Relaxed point defects in BiPr7O8I8 (P4mm)

Each is one defect in a periodic cell, named by the atoms that it adds and removes. Nearby atoms may have rearranged, and its site needn't be the most stable one. Unless it was free, the lattice is the bulk crystal's, which may come from another functional.

One O vacancy (Bi2I16O15Pr14, charge +2), relaxed in r2SCAN+rVV10:
47
Lattice="-8.183 -8.183 0 8.183 -8.183 0 0 -8.183 9.2128" pbc="T T T"
O 0.007 -10.183 0.006
O -4.193 -10.093 0.005
O 6.12 -8.181 0.05
O -4.192 -6.269 0.005
O 0.007 -6.18 0.006
O -1.982 -8.182 0.061
Bi 0.044 -8.182 1.113
Pr -4.108 -12.264 1.176
Pr 0.02 -12.269 1.193
Pr 4.074 -12.28 1.177
Pr 4.017 -8.181 1.226
Pr 0.02 -4.094 1.192
Bi -0.277 -16.364 1.272
Pr -3.888 -8.182 1.397
I 2.086 -14.34 3.003
I -6.094 -10.205 2.998
I -2.033 -14.329 3.052
I -2.029 -10.299 3.104
I 2.089 -10.296 3.068
I 6.144 -10.218 3.051
I -2.025 -6.059 3.092
I 2.088 -6.066 3.07
I -0.017 -20.428 6.129
I -0.036 -16.36 6.109
I 4.123 -16.362 6.132
I -4.079 -12.265 6.124
I -0.019 -12.3 6.128
I 4.108 -12.284 6.119
I -4.143 -16.361 6.192
I 0.052 -8.177 6.184
Pr -6.136 -14.167 7.897
Pr 2.045 -10.376 7.897
Pr -2.057 -18.391 8.041
Pr 2.05 -18.385 7.983
Pr -2.057 -14.338 8.041
Pr 2.051 -14.342 7.983
Pr 6.13 -14.312 8.024
Pr -2.053 -10.234 8.025
O 0.084 -22.63 9.204
O -2.032 -20.452 9.207
O 2.035 -20.441 9.156
O 4.084 -18.396 9.203
O 1.999 -16.364 9.204
O 4.085 -14.332 9.203
O -2.033 -12.277 9.209
O 2.035 -12.286 9.156
O 0.084 -10.097 9.205

One O vacancy (Bi2I16O15Pr14, charge +1, atomic moments summing to 0.5 μB), loosely relaxed in r2SCAN+rVV10:
47
Lattice="-8.183 -8.183 0 8.183 -8.183 0 0 -8.183 9.2128" pbc="T T T"
O -0.001 -10.17 0.003
O -4.171 -10.128 0.012
O 2.017 -8.181 0.017
O -4.17 -6.233 0.012
O -0.001 -6.191 0.003
O -2 -8.181 0.052
Bi -0.009 -16.364 1.068
Bi 0.037 -8.181 1.115
Pr -4.102 -12.27 1.195
Pr 4.082 -12.275 1.196
Pr -0.005 -12.247 1.208
Pr 4.105 -8.182 1.214
Pr -0.005 -4.114 1.209
Pr -3.962 -8.181 1.344
I -2.058 -14.289 3.042
I 2.063 -14.313 3.016
I -6.108 -10.236 3.013
I -2.054 -10.269 3.105
I 2.087 -10.268 3.059
I 6.124 -10.255 3.053
I -2.046 -6.098 3.102
I 2.085 -6.089 3.06
I -0.021 -20.428 6.13
I -0.032 -16.364 6.121
I 4.112 -16.363 6.136
I -4.095 -12.272 6.12
I -0.022 -12.301 6.13
I 4.094 -12.275 6.121
I -4.129 -16.36 6.201
I 0.034 -8.179 6.174
Pr -2.065 -18.39 8.037
Pr 2.055 -18.388 8.01
Pr -2.066 -14.338 8.036
Pr 2.056 -14.339 8.01
Pr 6.127 -14.296 8.019
Pr -6.151 -14.205 7.963
Pr 2.032 -10.34 7.963
Pr -2.055 -10.248 8.02
O 0.024 -22.497 9.189
O -2.049 -20.427 9.207
O 2.036 -20.431 9.188
O 4.098 -18.394 9.206
O 6.2 -16.363 9.206
O 4.098 -14.334 9.206
O -2.049 -12.302 9.206
O 2.035 -12.297 9.189
O 0.024 -10.229 9.19

One I vacancy (Bi2I15O16Pr14, charge +1), loosely relaxed in r2SCAN+rVV10:
47
Lattice="-8.183 -8.183 0 8.183 -8.183 0 0 -8.183 9.2128" pbc="T T T"
O -2.041 -12.285 0.016
O 2.039 -12.285 0.024
O -4.104 -10.223 0.011
O 4.101 -10.222 0.025
O -4.102 -6.142 0.018
O 4.101 -6.143 0.013
O -2.039 -4.081 0.02
O 2.04 -4.079 0.01
Bi -0.002 -8.179 1.049
Bi 0 -16.364 1.085
Pr -4.094 -12.273 1.245
Pr -0.005 -12.272 1.215
Pr 4.092 -12.277 1.25
Pr -4.091 -8.185 1.211
Pr 4.086 -8.179 1.216
Pr 0.003 -4.095 1.213
I 2.064 -10.261 3.048
I -2.044 -14.317 3.07
I 2.047 -14.31 3.069
I -6.129 -10.232 3.069
I -2.061 -10.238 3.057
I 6.127 -10.241 3.072
I -2.064 -6.125 3.05
I 2.059 -6.114 3.06
I -0.009 -20.34 6.132
I -3.984 -16.37 6.131
I 3.971 -16.36 6.135
I -0.004 -12.392 6.141
I -4.092 -12.273 6.111
I 4.086 -12.272 6.118
I -0.003 -8.181 6.113
Pr -2.102 -18.47 8.049
Pr -6.13 -14.31 8.022
Pr -2.105 -14.261 8.048
Pr 2.102 -14.264 8.049
Pr 6.133 -14.314 8.024
Pr -2.054 -10.234 8.026
Pr 2.049 -10.231 8.021
Pr 2.106 -18.472 8.051
O 0.001 -18.357 9.14
O -1.993 -16.366 9.134
O 1.992 -16.367 9.139
O -0.002 -14.375 9.134
O 0 -22.533 9.206
O -6.171 -16.363 9.204
O 6.166 -16.365 9.206
O -0.002 -10.198 9.207

One I vacancy (Bi2I15O16Pr14, charge -1), loosely relaxed in r2SCAN+rVV10:
47
Lattice="-8.183 -8.183 0 8.183 -8.183 0 0 -8.183 9.2128" pbc="T T T"
O -2.057 -12.309 0.016
O 2.056 -12.31 0.015
O -4.128 -10.239 0.021
O 4.125 -10.239 0.016
O -4.126 -6.127 0.017
O 4.123 -6.128 0.017
O -2.056 -4.059 0.013
O 2.055 -4.056 0.017
Bi 0.002 -8.184 0.473
Bi -0.002 -16.367 1.084
Pr -4.092 -12.276 1.239
Pr 4.092 -12.274 1.238
Pr -0.003 -12.313 1.251
Pr -4.133 -8.182 1.253
Pr 4.127 -8.184 1.253
Pr -0.003 -4.051 1.253
I -2.07 -6.111 3.044
I -2.035 -14.328 3.118
I 2.029 -14.329 3.113
I -2.085 -10.253 3.055
I 2.078 -10.258 3.054
I -6.132 -10.214 3.108
I 6.137 -10.217 3.123
I 2.068 -6.108 3.053
I -0.006 -20.395 6.139
I -4.026 -16.358 6.14
I 4.028 -16.362 6.137
I -4.095 -12.274 6.148
I -0.006 -12.34 6.14
I 4.088 -12.275 6.146
I -0.005 -8.182 6.118
Pr -6.121 -14.306 8.026
Pr 6.121 -14.305 8.029
Pr -2.06 -10.243 8.03
Pr 2.061 -10.244 8.026
Pr -2.078 -18.441 8.06
Pr 2.076 -18.445 8.059
Pr -2.076 -14.293 8.057
Pr 2.076 -14.287 8.058
O 0 -22.55 9.204
O -0.001 -18.637 9.167
O -6.184 -16.366 9.207
O -2.273 -16.367 9.172
O 2.27 -16.366 9.164
O 6.181 -16.366 9.207
O 0 -14.094 9.169
O 0 -10.182 9.206

One Pr vacancy (Bi2I16O16Pr13, charge -3), relaxed in r2SCAN+rVV10:
47
Lattice="-8.183 -8.183 0 8.183 -8.183 0 0 -8.183 9.2128" pbc="T T T"
O -0.021 -14.331 0.039
O -2.006 -12.299 0.022
O 2.014 -12.251 0.021
O 0.028 -10.22 0.038
O 4.094 -10.22 0.019
O 2.01 -8.185 0.021
O 6.178 -8.184 0.02
O 0.029 -6.148 0.038
O 4.095 -6.147 0.019
O -2.006 -4.069 0.021
O 2.013 -4.115 0.019
O -0.02 -2.036 0.037
Bi 0.083 -16.367 1.096
Bi -0.073 -8.184 1.099
Pr 4.095 -12.343 1.2
Pr -4.089 -12.207 1.199
Pr 4.095 -8.184 1.213
Pr 0.002 -4.091 1.249
Pr 0.003 -12.274 1.251
I 2.029 -14.274 3.036
I -6.146 -10.283 3.027
I -2.033 -10.275 3.035
I -2.031 -6.095 3.034
I -2.096 -14.321 3.086
I 2.111 -10.236 3.083
I 6.079 -10.234 3.09
I 2.099 -6.139 3.086
I 0.054 -16.362 6.094
I 4.088 -12.339 6.119
I -4.091 -12.226 6.119
I -0.051 -8.18 6.091
I -0.009 -20.454 6.187
I -4.089 -16.363 6.155
I 4.094 -16.37 6.163
I -0.012 -12.282 6.188
Pr -2.082 -18.401 8.077
Pr 2.045 -18.423 8.063
Pr -6.093 -14.33 8.072
Pr -2.083 -14.333 8.078
Pr 2.046 -14.312 8.064
Pr 6.147 -14.312 8.065
Pr -2.036 -10.239 8.065
Pr 2.091 -10.219 8.071
O -4.089 -18.591 9.055
O -6.372 -16.366 9.054
O -1.803 -16.367 9.059
O -4.089 -14.142 9.055

One Pr vacancy (Bi2I16O16Pr13, charge -2, atomic moments summing to 0.7 μB), loosely relaxed in r2SCAN+rVV10:
47
Lattice="-8.183 -8.183 0 8.183 -8.183 0 0 -8.183 9.2128" pbc="T T T"
O -0.023 -14.334 0.037
O -2.009 -12.297 0.016
O 2.013 -12.251 0.014
O 0.028 -10.215 0.039
O 4.093 -10.218 0.022
O 2.008 -8.184 0.031
O 6.179 -8.184 0.026
O 0.029 -6.151 0.041
O 4.092 -6.15 0.022
O -2.008 -4.071 0.016
O 2.013 -4.116 0.015
O -0.023 -2.033 0.037
Bi 0.067 -16.367 1.075
Bi -0.058 -8.184 1.08
Pr 0.002 -12.275 1.223
Pr 4.094 -12.343 1.175
Pr -4.089 -12.207 1.175
Pr 4.095 -8.184 1.2
Pr 0.002 -4.092 1.224
I -2.087 -14.311 3.087
I 2.07 -14.241 3.086
I -6.111 -10.321 3.077
I -2.061 -10.309 3.091
I 2.105 -10.25 3.096
I 6.089 -10.249 3.095
I -2.049 -6.063 3.088
I 2.102 -6.118 3.095
I -4.089 -16.363 6.141
I 0.051 -16.364 6.093
I 4.088 -12.334 6.114
I -4.09 -12.229 6.115
I -0.047 -8.181 6.093
I -0.007 -20.453 6.194
I 4.096 -16.368 6.158
I -0.011 -12.282 6.195
Pr 2.045 -14.315 8.05
Pr -2.085 -18.393 8.068
Pr 2.045 -18.417 8.05
Pr -6.095 -14.337 8.061
Pr -2.084 -14.341 8.068
Pr 6.143 -14.314 8.051
Pr -2.039 -10.236 8.052
Pr 2.088 -10.214 8.06
O -4.092 -18.583 9.054
O -6.373 -16.367 9.061
O -1.808 -16.367 9.074
O -4.091 -14.149 9.053

One Bi vacancy (BiI16O16Pr14, charge -3), loosely relaxed in r2SCAN+rVV10:
47
Lattice="-8.183 -8.183 0 8.183 -8.183 0 0 -8.183 9.2128" pbc="T T T"
O -2.062 -12.247 0.027
O 2.056 -12.249 0.027
O -4.066 -10.244 0.024
O -0.002 -10.189 0.015
O 4.058 -10.245 0.023
O -2.006 -8.184 0.011
O 2.001 -8.185 0.012
O -0.001 -6.179 0.011
O -4.066 -6.125 0.021
O 4.059 -6.124 0.024
O -2.062 -4.124 0.021
O 2.057 -4.121 0.025
Bi -0.002 -8.184 1.09
Pr -4.096 -12.274 1.222
Pr -0.004 -12.33 1.199
Pr 4.089 -12.277 1.221
Pr -4.148 -8.184 1.196
Pr 4.143 -8.185 1.196
Pr -0.005 -4.038 1.196
I -2.055 -14.294 3.023
I 2.05 -14.303 3.03
I -6.117 -10.25 3.026
I 6.115 -10.248 3.038
I -2.057 -10.242 3.087
I 2.059 -10.25 3.07
I -2.05 -6.131 3.076
I 2.048 -6.121 3.078
I -0.008 -20.402 6.12
I -4.037 -16.355 6.119
I -0.004 -16.369 6.124
I 4.033 -16.36 6.122
I -0.008 -12.342 6.118
I -0.001 -8.189 6.112
I -4.096 -12.285 6.177
I 4.084 -12.273 6.17
Pr -2.067 -18.433 8.053
Pr 2.062 -18.435 8.05
Pr -6.189 -14.368 8.098
Pr 6.181 -14.368 8.099
Pr -2.067 -14.304 8.05
Pr 2.065 -14.301 8.05
Pr -2.002 -10.183 8.099
Pr 1.996 -10.183 8.098
O -0.004 -22.316 9.09
O -5.953 -16.367 9.087
O 5.947 -16.367 9.087
O -0.003 -10.419 9.085

One Bi vacancy (BiI16O16Pr14, charge -2, atomic moments summing to 0.7 μB), loosely relaxed in r2SCAN+rVV10:
47
Lattice="-8.183 -8.183 0 8.183 -8.183 0 0 -8.183 9.2128" pbc="T T T"
O -2.063 -12.245 0.015
O 2.058 -12.248 0.017
O -4.066 -10.241 0.022
O -0.001 -10.182 0.006
O 4.058 -10.242 0.024
O -2.004 -8.184 0.01
O 2 -8.184 0.014
O -0.001 -6.185 0.005
O -4.066 -6.128 0.022
O 4.059 -6.127 0.026
O -2.063 -4.125 0.014
O 2.058 -4.121 0.019
Bi -0.002 -8.184 1.077
Pr -4.093 -12.273 1.196
Pr -0.005 -12.322 1.179
Pr 4.089 -12.278 1.195
Pr -4.138 -8.185 1.184
Pr 4.135 -8.186 1.186
Pr -0.005 -4.046 1.179
I -2.04 -14.311 3.049
I 2.033 -14.317 3.061
I -2.073 -10.251 3.101
I 2.071 -10.265 3.104
I -6.151 -10.238 3.065
I 6.142 -10.244 3.062
I -2.072 -6.118 3.095
I 2.067 -6.107 3.099
I -0.007 -20.404 6.13
I -4.036 -16.359 6.117
I -0.001 -16.365 6.135
I 4.037 -16.36 6.122
I -0.007 -12.341 6.13
I 0 -8.186 6.116
I -4.103 -12.283 6.161
I 4.084 -12.267 6.161
Pr -2.066 -18.43 8.039
Pr 2.063 -18.431 8.039
Pr -2.066 -14.305 8.038
Pr 2.065 -14.303 8.039
Pr -6.189 -14.375 8.093
Pr 6.18 -14.374 8.093
Pr -2.002 -10.179 8.093
Pr 1.994 -10.178 8.092
O -0.004 -22.319 9.087
O -5.956 -16.368 9.101
O 5.951 -16.368 9.102
O -0.004 -10.416 9.087

One interstitial O atom (Bi2I16O17Pr14, charge -2), loosely relaxed in r2SCAN+rVV10:
49
Lattice="-8.183 -8.183 0 8.183 -8.183 0 0 -8.183 9.2128" pbc="T T T"
O 4.09 -10.342 0.087
O 4.091 -6.02 0.106
O 1.804 -8.187 0.209
Bi -0.032 -16.364 1.028
Pr -0.029 -12.268 1.041
Pr -0.029 -4.101 1.049
Bi -0.116 -8.187 1.146
Pr 4.044 -8.184 1.09
Pr 4.052 -12.317 1.171
Pr -4.129 -12.23 1.18
Pr -4.143 -8.184 1.248
I 1.941 -14.227 2.945
I -6.244 -10.319 2.945
I -2.085 -14.329 3.004
I -2.027 -10.396 2.974
I 2.037 -10.285 3.037
I 6.091 -10.226 3.009
I 2.035 -6.086 3.04
I -2.031 -5.979 2.967
I 4.143 -16.376 5.09
I -0.045 -20.446 6.141
I -4.117 -16.369 6.104
I 0.002 -16.366 6.081
I -4.141 -12.26 6.097
I -0.043 -12.289 6.144
I 4.041 -12.3 6.099
I -0.036 -8.187 6.064
O 3.771 -16.348 7.94
Pr -2.2 -10.158 7.95
Pr -2.08 -18.41 7.989
Pr 2.16 -18.222 7.993
Pr 2.16 -14.505 8.003
Pr 5.968 -14.402 7.951
Pr -6.167 -14.304 7.974
Pr -2.079 -14.328 7.992
Pr 2.017 -10.248 7.978
O -0.064 -22.566 9.095
O -2.081 -20.466 9.092
O 2.021 -20.442 9.107
O -2.078 -12.268 9.092
O 2.021 -12.29 9.115
O -0.062 -10.17 9.099
O -4.13 -18.369 9.175
O -0.038 -18.328 9.152
O -6.194 -16.367 9.169
O -2.089 -16.369 9.2
O 6.206 -16.37 9.198
O -4.131 -14.365 9.174
O -0.038 -14.407 9.158

One interstitial O atom (Bi2I16O17Pr14, charge -1, atomic moments summing to 0.8 μB), relaxed in r2SCAN+rVV10:
49
Lattice="-8.183 -8.183 0 8.183 -8.183 0 0 -8.183 9.2128" pbc="T T T"
O 1.815 -8.184 0.208
Bi -0.049 -16.366 1
Pr 4.037 -8.184 1.041
Pr -4.135 -12.264 1.145
Pr -0.034 -12.281 1.117
Pr 4.048 -12.287 1.146
Pr -0.033 -4.087 1.118
Pr -4.148 -8.185 1.158
Bi -0.116 -8.184 1.165
I -2.1 -14.339 2.984
I 2.019 -14.309 2.999
I -2.091 -10.352 2.992
I 2.044 -10.298 3.025
I -6.164 -10.246 2.995
I 6.083 -10.219 2.99
I 2.042 -6.072 3.029
I -2.09 -6.022 2.993
I 4.563 -16.37 5.561
I -0.052 -20.438 6.115
I -4.061 -16.369 6.106
I 0.002 -16.369 6.074
I -4.156 -12.252 6.103
I -0.052 -12.295 6.117
I 4.023 -12.303 6.101
I 0.133 -8.184 6.056
O 3.381 -16.365 7.665
Pr 6.056 -14.323 7.934
Pr -2.124 -10.227 7.937
Pr -2.077 -18.412 7.986
Pr 2.03 -18.303 7.999
Pr 2.03 -14.429 7.999
Pr -6.162 -14.301 7.96
Pr -2.078 -14.322 7.987
Pr 2.02 -10.249 7.96
O -0.049 -22.552 9.118
O -2.064 -20.459 9.121
O 6.154 -16.366 9.097
O -2.064 -12.275 9.122
O 1.994 -12.271 9.15
O -0.047 -10.181 9.12
O 1.994 -20.462 9.15
O 4.079 -18.478 9.21
O -4.13 -18.386 9.151
O -0.062 -18.348 9.204
O -6.208 -16.367 9.158
O -2.071 -16.367 9.185
O -0.062 -14.386 9.204
O -4.13 -14.347 9.153
O 4.079 -14.255 9.211

One interstitial I atom (Bi2I17O16Pr14, charge +1), loosely relaxed in r2SCAN+rVV10:
49
Lattice="-8.183 -8.183 0 8.183 -8.183 0 0 -8.183 9.2128" pbc="T T T"
O 0.008 -14.36 0.025
O -2.01 -12.28 0.02
O 2.024 -12.277 0.011
O 0.013 -10.176 0.032
O -1.982 -8.142 0.016
O -4.094 -6.136 0.043
O 0.009 -6.131 0.017
O 4.089 -6.124 0.041
O -2.026 -4.045 0.027
O 2.034 -4.047 0.022
O 0.005 -1.967 0.032
O -4.111 -10.183 0.053
O 4.102 -10.188 0.068
O -6.171 -8.166 0.054
O 6.174 -8.166 0.053
Bi 0.006 -16.342 1.123
Bi 0.01 -8.144 1.123
Pr -4.089 -12.255 1.237
Pr 0.01 -12.266 1.249
Pr 4.088 -12.259 1.242
Pr 0.007 -4.059 1.227
Pr -4.081 -8.153 1.261
Pr 4.073 -8.149 1.259
I -2.117 -14.244 3.018
I 2.119 -14.226 3.045
I -6.019 -10.261 2.99
I 6.033 -10.236 2.97
I -2.07 -6.113 3.041
I 2.083 -6.11 3.04
I -2.052 -10.217 3.061
I 2.066 -10.226 3.062
I -0.021 -18.153 5.738
I -0.011 -15.305 5.774
I -0.004 -21.116 5.907
I -0.005 -12.037 6.114
I -0.001 -8.249 6.129
I -4.027 -16.35 6.191
I 4.03 -16.35 6.185
I -4.128 -12.245 6.187
I 4.14 -12.24 6.188
Pr 2.111 -18.411 8.137
Pr -6.101 -14.327 8.073
Pr 6.113 -14.33 8.084
Pr -2.078 -14.245 8.101
Pr 2.089 -14.247 8.079
Pr -2.059 -10.196 8.073
Pr 2.067 -10.195 8.06
Pr -2.092 -18.411 8.169
O 1.991 -16.326 9.211

One interstitial I atom (Bi2I17O16Pr14, charge -1), loosely relaxed in r2SCAN+rVV10:
49
Lattice="-8.183 -8.183 0 8.183 -8.183 0 0 -8.183 9.2128" pbc="T T T"
O 2.034 -12.264 0.006
O -6.17 -8.205 0.003
O 4.097 -6.17 0.019
O 0.062 -2.039 0.041
O 4.1 -10.251 0.086
O -4.09 -10.19 0.07
O 0.052 -10.168 0.068
O 2.025 -8.239 0.121
O -4.104 -6.157 0.107
O 2.053 -4.06 0.072
O -2.01 -8.155 0.178
O -0.071 -6.188 0.218
O -2.028 -4.132 0.16
Bi -0.045 -16.328 1.018
Pr -0.057 -12.303 1.114
Pr -4.063 -12.277 1.215
Bi 0.01 -8.234 1.241
Pr 4.13 -8.198 1.245
Pr 4.062 -12.285 1.271
Pr -4.125 -8.19 1.281
Pr 0.019 -4.06 1.328
I 1.794 -14.345 2.711
I -1.988 -10.343 3.021
I 6.222 -10.139 2.988
I -2.098 -14.302 3.074
I -6.07 -10.254 3.123
I 2.088 -10.317 3.116
I 2.092 -6.11 3.089
I -2.096 -6.096 3.178
I 3.184 -14.262 5.613
I 4.545 -11.376 5.938
I 4.514 -17.154 6.004
I 0.101 -8.197 6.143
I 0.08 -20.447 6.194
I -0.029 -16.387 6.249
I -4.096 -16.118 6.254
I -4.108 -12.46 6.261
I -0.059 -12.269 6.266
Pr 6.009 -14.33 7.869
Pr 2.105 -10.227 8.031
Pr 2.111 -18.432 8.053
Pr -2.007 -18.33 8.142
Pr -6.132 -14.32 8.053
Pr -2 -10.322 8.146
Pr -2.061 -14.32 8.162
Pr 1.953 -14.337 8.28
O -0.107 -22.551 9.085
O -2.078 -20.484 9.144
O 6.135 -16.351 9.156

One interstitial Pr atom (Bi2I16O16Pr15, charge +3), loosely relaxed in r2SCAN+rVV10:
49
Lattice="-8.183 -8.183 0 8.183 -8.183 0 0 -8.183 9.2128" pbc="T T T"
Pr 0.005 -8.19 0.695
Bi 0.006 -16.36 1.047
Pr -4.082 -12.27 1.091
Pr 0.007 -12.311 1.062
Pr 4.095 -12.267 1.088
Pr -4.128 -8.18 1.065
Pr 4.137 -8.18 1.059
Pr 0.005 -4.049 1.072
I -2.092 -14.262 2.977
I 2.103 -14.244 2.977
I -6.069 -10.285 2.976
I 6.082 -10.265 2.98
I -2.049 -10.223 3.045
I 2.055 -10.22 3.034
I -2.068 -6.108 3.06
I 2.067 -6.119 3.052
Bi -0.009 -8.147 3.855
I 0.004 -20.56 6.026
I -4.178 -16.367 6.033
I 0.01 -16.365 6.008
I 4.194 -16.365 6.038
I -4.079 -12.267 6.03
I 4.089 -12.281 6.031
I 0.005 -12.18 6.035
I 0.016 -8.194 6.592
Pr -2.07 -18.438 7.83
Pr 2.081 -18.438 7.829
Pr -2.066 -14.29 7.84
Pr 2.078 -14.289 7.84
Pr -6.065 -14.254 7.973
Pr 6.081 -14.256 7.975
Pr -2.098 -10.292 7.976
Pr 2.115 -10.295 7.978
O 0.004 -18.468 8.993
O -2.098 -16.365 8.999
O 2.108 -16.365 9.003
O 0.004 -14.261 9.012
O 0.006 -22.551 9.115
O -2.046 -20.43 9.129
O 2.059 -20.428 9.127
O -4.062 -18.415 9.132
O 4.073 -18.415 9.126
O -6.185 -16.364 9.113
O 6.2 -16.364 9.119
O -4.062 -14.31 9.134
O 4.072 -14.309 9.132
O -2.045 -12.296 9.137
O 2.058 -12.298 9.14
O 0.005 -10.174 9.123

One interstitial Pr atom (Bi2I16O16Pr15, charge +2, atomic moments summing to 0.7 μB), loosely relaxed in r2SCAN+rVV10:
49
Lattice="-8.183 -8.183 0 8.183 -8.183 0 0 -8.183 9.2128" pbc="T T T"
O -2.031 -8.179 0.032
Pr 0.156 -8.18 0.906
Bi 0.023 -16.362 0.983
Pr 4.143 -8.18 1.036
Pr -4.111 -12.346 1.056
Pr 0.052 -12.325 1.064
Pr 4.074 -12.194 1.059
Pr -4.155 -8.178 1.092
Pr 0.052 -4.032 1.067
I -2.073 -14.386 2.928
I 2.003 -10.178 2.95
I 6.116 -10.16 2.942
I 1.989 -6.175 2.949
I 2.089 -14.267 2.974
I -6.081 -10.269 2.97
I -2.14 -10.774 3.109
I -2.142 -5.582 3.109
Bi -1.239 -8.179 3.928
I 0.021 -20.493 6.047
I 0.014 -16.365 6.041
I 4.172 -16.362 5.977
I 0.021 -12.231 6.049
I -4.023 -16.359 6.091
I -4.065 -12.316 6.058
I 4.121 -12.224 6.065
I 0.273 -8.18 6.325
Pr 2.068 -18.431 7.834
Pr 2.067 -14.296 7.833
Pr -6.026 -14.263 7.946
Pr 6.159 -14.272 7.933
Pr -2.024 -10.27 7.934
Pr 2.156 -10.278 7.944
Pr -2.017 -18.4 7.965
Pr -2.017 -14.322 7.965
O 4.11 -18.386 9.043
O 2.139 -16.363 8.969
O 4.109 -14.339 9.043
O 0.053 -22.552 9.083
O -2.017 -20.465 9.132
O 2.071 -20.429 9.085
O 0.045 -18.446 9.084
O -6.135 -16.362 9.088
O 6.225 -16.363 9.058
O 0.044 -14.278 9.085
O -2.016 -12.259 9.134
O 2.069 -12.295 9.083
O 0.053 -10.172 9.083
O -4.052 -18.418 9.179
O -4.051 -14.305 9.181

One interstitial Bi atom (Bi3I16O16Pr14, charge +5), relaxed in r2SCAN+rVV10:
49
Lattice="-8.183 -8.183 0 8.183 -8.183 0 0 -8.183 9.2128" pbc="T T T"
O 4.085 -10.216 0.021
O -6.106 -8.038 0.025
O -2.037 -4.104 0.021
O 2.033 -12.435 0.106
O 6.153 -8.216 0.095
O -4.287 -6.149 0.106
O -0.033 -2.044 0.096
Bi 0.024 -8.155 1.006
Pr -0.185 -12.002 1.133
Pr -3.836 -8.366 1.14
Bi 1.894 -14.456 1.245
Pr -4.1 -12.284 1.171
Pr 4.212 -12.147 1.228
Pr 4.003 -8.147 1.228
Pr 0.034 -4.189 1.222
Bi -0.332 -16.713 1.367
I -1.953 -14.224 2.999
I -6.045 -10.164 3.001
I -2.219 -6.154 3.049
I 2.037 -10.404 3.053
I -2.057 -10.235 3.084
I 2.056 -6.122 3.071
I 6.136 -10.222 3.154
I 2.001 -14.378 4.728
I 0.111 -16.27 5.667
I -0.003 -20.368 6.041
I -4.017 -16.364 6.045
I 4.07 -12.266 5.956
I -4.087 -12.269 6.08
I 0.016 -8.172 6.103
I 4.269 -16.514 6.255
I -0.151 -12.111 6.255
Pr -6.127 -14.3 7.415
Pr -2.083 -18.442 7.842
Pr 2.122 -18.437 7.99
Pr 2.094 -14.281 7.993
Pr -2.074 -14.247 7.986
Pr -2.059 -10.246 7.998
Pr 6.178 -14.366 8.055
Pr 2 -10.194 8.055
O -0.012 -18.312 9.02
O -1.965 -16.371 9.022
O -2.069 -20.427 9.076
O -4.068 -18.434 9.081
O 1.998 -16.371 9.142
O -0.007 -14.374 9.129
O 0.155 -22.447 9.208
O 4.111 -14.337 9.192
O 2.033 -12.262 9.186

One interstitial Bi atom (Bi3I16O16Pr14, charge +3), loosely relaxed in r2SCAN+rVV10:
49
Lattice="-8.183 -8.183 0 8.183 -8.183 0 0 -8.183 9.2128" pbc="T T T"
Bi 0.008 -8.182 0.587
Bi 0.001 -16.363 1.057
Pr -4.087 -12.271 1.079
Pr 0.005 -12.296 1.093
Pr 4.094 -12.273 1.078
Pr -4.115 -8.181 1.096
Pr 4.116 -8.181 1.089
Pr 0.005 -4.065 1.096
I -2.09 -14.269 2.976
I 2.09 -14.261 2.978
I -6.081 -10.277 2.969
I 6.089 -10.268 2.978
I -2.105 -10.276 3.107
I 2.102 -10.291 3.094
I -2.104 -6.084 3.109
I 2.1 -6.073 3.093
Bi 0.001 -8.182 3.605
I 0.005 -16.368 6.002
I -4.086 -12.275 6.045
I 4.09 -12.274 6.043
I -0.001 -20.516 6.056
I -4.147 -16.367 6.054
I 4.157 -16.364 6.06
I 0 -12.215 6.053
I 0.002 -8.182 6.49
Pr -2.082 -18.45 7.817
Pr 2.094 -18.456 7.812
Pr -2.083 -14.278 7.815
Pr 2.095 -14.273 7.811
Pr -6.093 -14.28 7.983
Pr 6.104 -14.278 7.986
Pr -2.078 -10.267 7.988
Pr 2.088 -10.265 7.985
O 0.008 -18.395 9.007
O -2.023 -16.364 9.014
O 2.036 -16.365 8.998
O 0.008 -14.334 9.008
O -2.031 -20.422 9.126
O 2.041 -20.427 9.125
O -4.057 -18.397 9.125
O 4.064 -18.403 9.125
O 6.181 -16.364 9.149
O -4.057 -14.33 9.125
O 4.064 -14.324 9.126
O -2.03 -12.307 9.129
O 2.042 -12.302 9.127
O 0.003 -22.54 9.15
O -6.176 -16.363 9.151
O 0.003 -10.187 9.155

One interstitial Bi atom (Bi3I16O16Pr14, charge +4, atomic moments summing to 0.7 μB), loosely relaxed in r2SCAN+rVV10:
49
Lattice="-8.183 -8.183 0 8.183 -8.183 0 0 -8.183 9.2128" pbc="T T T"
O -6.109 -8.061 0.024
O 2.027 -12.427 0.11
O 6.15 -8.216 0.053
O -4.278 -6.153 0.118
O -0.034 -2.044 0.056
Bi 0.04 -8.137 1.016
Pr -4.109 -12.292 1.137
Pr 4.214 -12.147 1.206
Pr -0.183 -12.019 1.166
Pr -3.852 -8.36 1.177
Pr 4.007 -8.142 1.189
Pr 0.04 -4.182 1.187
Bi -0.332 -16.707 1.325
Bi 1.876 -14.47 1.272
I -1.98 -14.262 3.012
I 2.067 -10.343 3.05
I -6.082 -10.19 3.014
I -2.141 -6.124 3.043
I 2.072 -6.11 3.048
I -2.069 -10.246 3.104
I 6.136 -10.222 3.151
I 2.083 -14.301 4.445
I -0.007 -16.376 6.024
I 0.008 -20.426 6.07
I -4.072 -16.353 6.074
I -4.094 -12.279 6.092
I 4.148 -12.204 6.08
I 0.008 -8.183 6.104
I 4.215 -16.476 6.216
I -0.112 -12.155 6.215
Pr -6.131 -14.305 7.465
Pr -2.054 -18.412 7.856
Pr 2.08 -14.293 7.911
Pr 2.082 -18.424 7.98
Pr -2.058 -14.285 7.976
Pr 6.174 -14.339 8.031
Pr -2.064 -10.252 7.965
Pr 2.026 -10.194 8.036
O -2.054 -20.423 9.104
O -4.063 -18.415 9.112
O -0.005 -18.321 9.089
O -1.973 -16.364 9.092
O 2.002 -16.36 9.135
O 0.006 -14.368 9.125
O 2.033 -12.268 9.149
O 0.126 -22.454 9.209
O 4.081 -18.4 9.201
O 4.104 -14.336 9.153
O -2.035 -12.29 9.2
